Relaxed surfaces of YRhO3 (Pnma)

Miller indices refer to the conventional cell with roughly a = 5.8 Å, b = 7.6 Å, c = 5.2 Å. A slab's termination, or an adsorbate's site, needn't be the most stable one. Unless it was free, the lattice is the bulk crystal's, which may come from another functional.

A (101) slab (36 O, 12 Rh and 12 Y atoms), relaxed in r2SCAN with the first 23 atoms held:
60
Lattice="7.5859 0 0 0 7.7714 0 0 0 26.7072" pbc="T T F"
O 1.896 6.785 11.321
O 4.259 5.086 11.518
O 7.12 5.086 11.518
O 5.689 2.465 11.716
Rh 0 3.146 12.028
Rh 3.793 3.146 12.028
Rh 0 7.031 12.028
Rh 3.793 7.031 12.028
O 1.896 3.826 12.34
O 0.466 1.205 12.538
O 3.327 1.205 12.538
O 5.689 7.277 12.735
Y 5.689 5.155 13.525
Y 5.689 1.477 13.753
O 0.466 6.339 13.911
O 3.327 6.339 13.911
O 4.259 3.468 14.013
O 7.12 3.468 14.013
Y 1.896 0.558 14.171
Y 1.896 4.651 14.4
O 1.896 2.53 15.189
O 4.259 0.83 15.386
O 7.12 0.83 15.386
O 4.135 1.537 7.769
O 7.244 1.537 7.769
O 5.689 6.949 7.941
Rh 0.073 3.384 8.234
Rh 3.72 3.384 8.234
Rh 0.02 7.427 8.273
Rh 3.773 7.427 8.273
O 1.896 0.152 8.582
O 5.689 3.691 8.696
O 0.282 5.411 8.767
O 3.511 5.411 8.767
Y 5.689 1.608 9.567
Y 5.689 5.615 9.765
O 0.537 2.849 10.084
O 3.256 2.849 10.084
Y 1.896 4.861 10.231
O 4.229 7.766 10.193
O 7.15 7.766 10.193
Y 1.896 1.122 10.542
O 5.689 6.02 15.564
Rh 3.801 2.766 15.937
Rh 7.578 2.766 15.937
Rh 3.807 6.677 15.885
Rh 7.572 6.677 15.885
O 1.896 7.307 16.186
O 0.41 4.71 16.491
O 3.383 4.71 16.491
O 5.689 3.115 16.653
Y 5.689 0.984 17.404
Y 5.689 5.197 17.53
O 0.272 2.147 17.891
O 3.521 2.147 17.891
O 4.262 6.985 17.869
O 7.117 6.985 17.869
Y 1.896 3.781 17.985
Y 1.896 7.458 18.305
O 1.896 5.559 19.113

A (011) slab (72 O, 24 Rh and 24 Y atoms), relaxed in r2SCAN with the first 44 atoms held:
120
Lattice="9.2124 0 0 0 11.5019 0 0 0 28.2125" pbc="T T F"
O 5.935 3.169 11.954
O 1.329 5.457 11.954
O 5.935 8.92 11.954
O 1.329 11.208 11.954
Rh 3.281 0 12.463
Rh 7.887 2.875 12.463
Rh 3.281 5.751 12.463
Rh 7.887 8.626 12.463
O 5.233 0.294 12.972
O 0.627 2.582 12.972
O 5.233 6.045 12.972
O 0.627 8.333 12.972
O 3.138 3.972 13.492
O 7.745 4.655 13.492
O 3.138 9.723 13.492
O 7.745 10.405 13.492
Y 0.149 0.481 13.666
Y 4.755 2.395 13.666
Y 0.149 6.232 13.666
Y 4.755 8.146 13.666
O 2.708 1.096 14.116
O 7.314 1.779 14.116
O 2.708 6.847 14.116
O 7.314 7.53 14.116
Rh 6.404 0 14.615
Rh 1.798 2.875 14.615
Rh 6.404 5.751 14.615
Rh 1.798 8.626 14.615
O 5.494 3.972 15.115
O 0.888 4.655 15.115
O 5.494 9.723 15.115
O 0.888 10.405 15.115
Y 8.053 3.356 15.564
Y 3.447 5.27 15.564
Y 8.053 9.107 15.564
Y 3.447 11.021 15.564
O 5.064 1.096 15.739
O 0.458 1.779 15.739
O 5.064 6.847 15.739
O 0.458 7.53 15.739
O 2.969 3.169 16.258
O 7.575 5.457 16.258
O 2.969 8.92 16.258
O 7.575 11.208 16.258
O 4.131 5.329 7.568
O 8.737 9.048 7.568
Rh 2.858 3.98 7.953
Rh 7.465 10.397 7.953
Rh 5.945 5.545 8.342
Rh 1.339 8.832 8.342
O 8.423 0.36 8.566
O 3.817 2.515 8.566
O 7.924 5.95 8.745
O 3.318 8.427 8.745
O 6.207 3.816 9.22
O 1.601 10.562 9.22
O 1.597 4.706 9.265
O 6.203 9.671 9.265
Y 3.161 0.603 9.493
Y 7.767 2.272 9.493
Y 3.157 6.351 9.512
Y 7.763 8.027 9.512
O 5.757 1.11 9.725
O 1.15 1.765 9.725
O 5.617 6.932 9.813
O 1.011 7.445 9.813
Rh 0.242 0.048 10.275
Rh 4.848 2.827 10.275
Rh 0.074 5.705 10.271
Rh 4.68 8.672 10.271
O 8.54 3.887 10.812
O 3.954 4.665 10.815
O 8.56 9.713 10.815
O 3.934 10.49 10.812
Y 1.786 3.351 11.234
Y 6.392 11.027 11.234
Y 6.386 5.255 11.281
Y 1.78 9.122 11.281
O 8.049 1.097 11.409
O 3.443 1.779 11.409
O 8.015 6.793 11.488
O 3.409 7.584 11.488
Rh 0.344 0.037 16.749
Rh 4.95 2.839 16.749
Rh 0.319 5.777 16.754
Rh 4.925 8.601 16.754
O 2.269 6.113 17.194
O 6.875 8.264 17.194
O 2.251 0.364 17.28
O 6.857 2.512 17.28
O 0.286 4.084 17.825
O 4.841 4.6 17.827
O 0.235 9.777 17.827
O 4.892 10.293 17.825
Y 6.413 6.22 18.1
Y 1.807 8.157 18.1
Y 6.526 0.361 18.394
O 9.016 1.125 18.392
O 4.41 1.751 18.392
Y 1.919 2.515 18.394
O 8.795 6.846 18.354
O 4.189 7.531 18.354
Rh 3.306 5.645 18.808
Rh 7.912 8.732 18.808
Rh 8.092 2.925 18.86
Rh 3.486 11.452 18.86
O 7.162 4.629 19.547
O 2.555 9.749 19.547
Y 5.246 3.302 19.699
Y 0.639 11.075 19.699
O 3.036 4.021 19.783
Y 0.262 5.259 19.835
O 1.943 6.667 19.85
O 6.55 7.71 19.85
Y 4.868 9.118 19.835
O 7.642 10.356 19.783
O 2.248 0.994 19.965
O 6.854 1.881 19.965
O 0.322 3.139 20.154
O 4.929 11.238 20.154
